Relaxed structures from a DFT study of CH3CH(CH3)CH3 adsorbed on Ru/Si-terminated CsCl-type RuSi(110)

They can include metastable forms and reference structures, such as a clean host or a free molecule. Learned potentials proposed many of the starting structures, and made any amorphous part.

A slab (C4H10Ru32Si32), relaxed in rev-vdW-DF2 with the first 32 atoms held:
78
Lattice="10.1525 0 0 -3.3842 9.5719 0 0 0 25" pbc="T T F"
Ru 0.846 1.196 6
Si 3.384 1.196 6
Ru 5.922 1.196 6
Si 8.46 1.196 6
Si 0 3.59 6
Ru 2.538 3.59 6
Si 5.076 3.59 6
Ru 7.614 3.59 6
Ru -0.846 5.982 6
Si 1.692 5.982 6
Ru 4.23 5.982 6
Si 6.768 5.982 6
Si -1.692 8.375 6
Ru 0.846 8.375 6
Si 3.384 8.375 6
Ru 5.922 8.375 6
Si 0 0 8.072
Ru 2.538 0 8.072
Si 5.076 0 8.072
Ru 7.614 0 8.072
Ru -0.846 2.393 8.072
Si 1.692 2.393 8.072
Ru 4.23 2.393 8.072
Si 6.768 2.393 8.072
Si -1.692 4.786 8.072
Ru 0.846 4.786 8.072
Si 3.384 4.786 8.072
Ru 5.922 4.786 8.072
Ru -2.538 7.179 8.072
Si 0 7.179 8.072
Ru 2.538 7.179 8.072
Si 5.076 7.179 8.072
Ru 0.845 1.199 10.091
Ru 5.907 1.207 10.101
Ru 2.553 3.579 10.101
Ru 7.615 3.586 10.092
Ru -0.844 5.981 10.088
Ru 4.227 5.982 10.091
Ru 0.849 8.375 10.091
Ru 5.92 8.377 10.088
Si 3.382 1.193 10.189
Si 8.461 1.196 10.184
Si -0.001 3.59 10.184
Si 5.078 3.592 10.189
Si 1.691 5.983 10.184
Si 6.769 5.984 10.178
Si -1.694 8.373 10.178
Si 3.385 8.375 10.184
Ru 7.609 0.003 12.125
Ru -0.846 2.392 12.13
Ru 0.849 4.783 12.125
Ru 5.93 4.797 12.125
Ru -2.538 7.179 12.122
Ru 2.538 7.178 12.13
Ru -0.854 9.56 12.124
Si 1.68 2.386 12.247
Ru 4.229 2.393 12.162
Si 6.781 2.402 12.25
Si 3.386 4.798 12.248
Si 1.687 9.556 12.249
Si -1.685 4.791 12.282
Si -0.003 7.17 12.282
Si 5.08 7.188 12.281
Si 6.76 9.565 12.281
H 4.227 2.376 14.262
H 2.745 0.773 15.446
C 4.223 2.376 15.405
H 5.329 4.257 15.442
H 5.288 0.472 15.473
H 6.353 1.9 15.478
H 2.042 2.41 15.468
H 3.557 4.453 15.48
C 5.393 1.504 15.844
C 2.881 1.796 15.832
C 4.393 3.828 15.835
H 5.441 1.464 16.945
H 2.817 1.756 16.932
H 4.422 3.897 16.936

A slab (C4H10Ru32Si32), relaxed in rev-vdW-DF2 with the first 32 atoms held:
78
Lattice="10.1525 0 0 -3.3842 9.5719 0 0 0 25" pbc="T T F"
Ru 0.846 1.196 6
Si 3.384 1.196 6
Ru 5.922 1.196 6
Si 8.46 1.196 6
Si 0 3.59 6
Ru 2.538 3.59 6
Si 5.076 3.59 6
Ru 7.614 3.59 6
Ru -0.846 5.982 6
Si 1.692 5.982 6
Ru 4.23 5.982 6
Si 6.768 5.982 6
Si -1.692 8.375 6
Ru 0.846 8.375 6
Si 3.384 8.375 6
Ru 5.922 8.375 6
Si 0 0 8.072
Ru 2.538 0 8.072
Si 5.076 0 8.072
Ru 7.614 0 8.072
Ru -0.846 2.393 8.072
Si 1.692 2.393 8.072
Ru 4.23 2.393 8.072
Si 6.768 2.393 8.072
Si -1.692 4.786 8.072
Ru 0.846 4.786 8.072
Si 3.384 4.786 8.072
Ru 5.922 4.786 8.072
Ru -2.538 7.179 8.072
Si 0 7.179 8.072
Ru 2.538 7.179 8.072
Si 5.076 7.179 8.072
Ru 0.849 1.197 10.091
Ru 5.92 1.198 10.088
Ru 2.523 3.6 10.101
Ru 7.613 3.592 10.091
Ru -0.831 5.972 10.101
Ru 4.231 5.98 10.092
Ru 0.844 8.375 10.091
Ru 5.925 8.374 10.088
Si 3.385 1.196 10.184
Si 8.459 1.195 10.178
Si -0.002 3.587 10.189
Si 5.077 3.589 10.184
Si 1.694 5.986 10.189
Si 6.768 5.983 10.184
Si -1.693 8.376 10.184
Si 3.386 8.377 10.178
Ru 2.538 -0.001 12.13
Ru 7.615 0.001 12.122
Ru 4.226 2.396 12.125
Ru 9.298 2.382 12.124
Ru 5.922 4.786 12.13
Ru -2.534 7.176 12.126
Ru 2.547 7.19 12.124
Si 1.687 2.378 12.25
Ru 0.845 4.787 12.162
Si 3.396 4.794 12.249
Si 8.448 4.778 12.248
Si 0.002 7.192 12.248
Si 5.08 0.01 12.281
Si 6.761 2.387 12.282
Si 5.084 7.185 12.281
Si 6.766 9.564 12.282
H 0.847 4.796 14.267
C 0.865 4.821 15.409
H 2.333 6.436 15.389
H 1.513 2.739 15.51
H -0.908 3.554 15.517
H 2.852 3.914 15.457
H -1.262 5.301 15.494
H 0.641 6.992 15.451
C 1.337 6.215 15.806
C 1.839 3.735 15.851
C -0.561 4.538 15.868
H 1.402 6.295 16.904
H 1.903 3.71 16.951
H -0.612 4.544 16.97

A slab (C4H10Ru32Si32), relaxed in rev-vdW-DF2 with the first 32 atoms held:
78
Lattice="10.1525 0 0 -3.3842 9.5719 0 0 0 25" pbc="T T F"
Ru 0.846 1.196 6
Si 3.384 1.196 6
Ru 5.922 1.196 6
Si 8.46 1.196 6
Si 0 3.59 6
Ru 2.538 3.59 6
Si 5.076 3.59 6
Ru 7.614 3.59 6
Ru -0.846 5.982 6
Si 1.692 5.982 6
Ru 4.23 5.982 6
Si 6.768 5.982 6
Si -1.692 8.375 6
Ru 0.846 8.375 6
Si 3.384 8.375 6
Ru 5.922 8.375 6
Si 0 0 8.072
Ru 2.538 0 8.072
Si 5.076 0 8.072
Ru 7.614 0 8.072
Ru -0.846 2.393 8.072
Si 1.692 2.393 8.072
Ru 4.23 2.393 8.072
Si 6.768 2.393 8.072
Si -1.692 4.786 8.072
Ru 0.846 4.786 8.072
Si 3.384 4.786 8.072
Ru 5.922 4.786 8.072
Ru -2.538 7.179 8.072
Si 0 7.179 8.072
Ru 2.538 7.179 8.072
Si 5.076 7.179 8.072
Ru 0.861 1.186 10.101
Ru 5.923 1.194 10.091
Ru 2.535 3.589 10.092
Ru 7.617 3.588 10.088
Ru -0.843 5.982 10.091
Ru 4.228 5.984 10.088
Ru 0.831 8.386 10.101
Ru 5.921 8.378 10.091
Si 3.386 1.2 10.189
Si 8.46 1.197 10.184
Si -0.001 3.59 10.184
Si 5.078 3.591 10.178
Si 1.693 5.982 10.184
Si 6.767 5.981 10.178
Si -1.694 8.372 10.189
Si 3.385 8.374 10.184
Ru 7.614 0 12.13
Ru -0.841 2.39 12.125
Ru 4.238 2.405 12.124
Ru 0.846 4.786 12.13
Ru 5.923 4.787 12.122
Ru 2.534 7.182 12.126
Ru 7.607 7.168 12.124
Ru 2.539 0 12.162
Si 5.088 0.006 12.248
Si 1.695 2.407 12.249
Si -0.004 7.165 12.248
Si 6.756 9.562 12.249
Si 6.776 2.4 12.28
Si 3.388 4.795 12.28
Si 8.457 4.777 12.283
Si 5.07 7.174 12.283
H 2.542 0.008 14.266
C 2.558 0.031 15.408
H 3.538 1.981 15.392
H 4.664 0.601 15.453
H 1 1.56 15.46
H -1.376 7.495 15.515
H 0.383 7.788 15.487
H -3.002 9.461 15.505
C 3.689 0.971 15.807
C 1.195 0.549 15.85
C -0.579 8.171 15.865
H 3.739 1.059 16.905
H 1.147 0.596 16.951
H -0.552 8.123 16.966

A slab (C4H10Ru32Si32), relaxed in rev-vdW-DF2 with the first 32 atoms held:
78
Lattice="10.1525 0 0 -3.3842 9.5719 0 0 0 25" pbc="T T F"
Ru 0.846 1.196 6
Si 3.384 1.196 6
Ru 5.922 1.196 6
Si 8.46 1.196 6
Si 0 3.59 6
Ru 2.538 3.59 6
Si 5.076 3.59 6
Ru 7.614 3.59 6
Ru -0.846 5.982 6
Si 1.692 5.982 6
Ru 4.23 5.982 6
Si 6.768 5.982 6
Si -1.692 8.375 6
Ru 0.846 8.375 6
Si 3.384 8.375 6
Ru 5.922 8.375 6
Si 0 0 8.072
Ru 2.538 0 8.072
Si 5.076 0 8.072
Ru 7.614 0 8.072
Ru -0.846 2.393 8.072
Si 1.692 2.393 8.072
Ru 4.23 2.393 8.072
Si 6.768 2.393 8.072
Si -1.692 4.786 8.072
Ru 0.846 4.786 8.072
Si 3.384 4.786 8.072
Ru 5.922 4.786 8.072
Ru -2.538 7.179 8.072
Si 0 7.179 8.072
Ru 2.538 7.179 8.072
Si 5.076 7.179 8.072
Ru 0.843 1.196 10.091
Ru 5.925 1.195 10.088
Ru 2.536 3.591 10.088
Ru 7.617 3.59 10.091
Ru -0.861 5.993 10.101
Ru 4.229 5.985 10.091
Ru 0.847 8.373 10.091
Ru 5.937 8.365 10.101
Si 3.386 1.198 10.178
Si 8.459 1.197 10.184
Si 0.001 3.589 10.184
Si 5.075 3.588 10.178
Si 1.693 5.982 10.184
Si 6.766 5.979 10.189
Si -1.69 8.379 10.188
Si 3.383 8.376 10.184
Ru 2.546 0.012 12.124
Ru -0.847 2.394 12.129
Ru 4.23 2.393 12.122
Ru 0.842 4.789 12.125
Ru 5.915 4.775 12.124
Ru 2.537 7.179 12.129
Ru 4.235 9.569 12.125
Si 0.004 0.016 12.248
Si 8.458 4.774 12.249
Ru -2.538 7.179 12.161
Si 0.011 7.185 12.248
Si 5.063 7.169 12.248
Si 5.084 0.007 12.281
Si 1.695 2.402 12.282
Si 6.765 2.384 12.282
Si 3.377 4.781 12.282
H 7.596 7.198 14.257
C 7.6 7.208 15.4
H -1.22 8.935 15.416
H -1.709 5.197 15.484
H 6.662 5.24 15.461
H -0.377 7.367 15.47
H 5.436 7.489 15.469
H 6.366 9.009 15.451
C 7.561 5.751 15.842
C -1.268 7.911 15.821
C 6.356 7.975 15.831
H 7.546 5.689 16.943
H -1.214 7.977 16.92
H 6.303 8.02 16.931
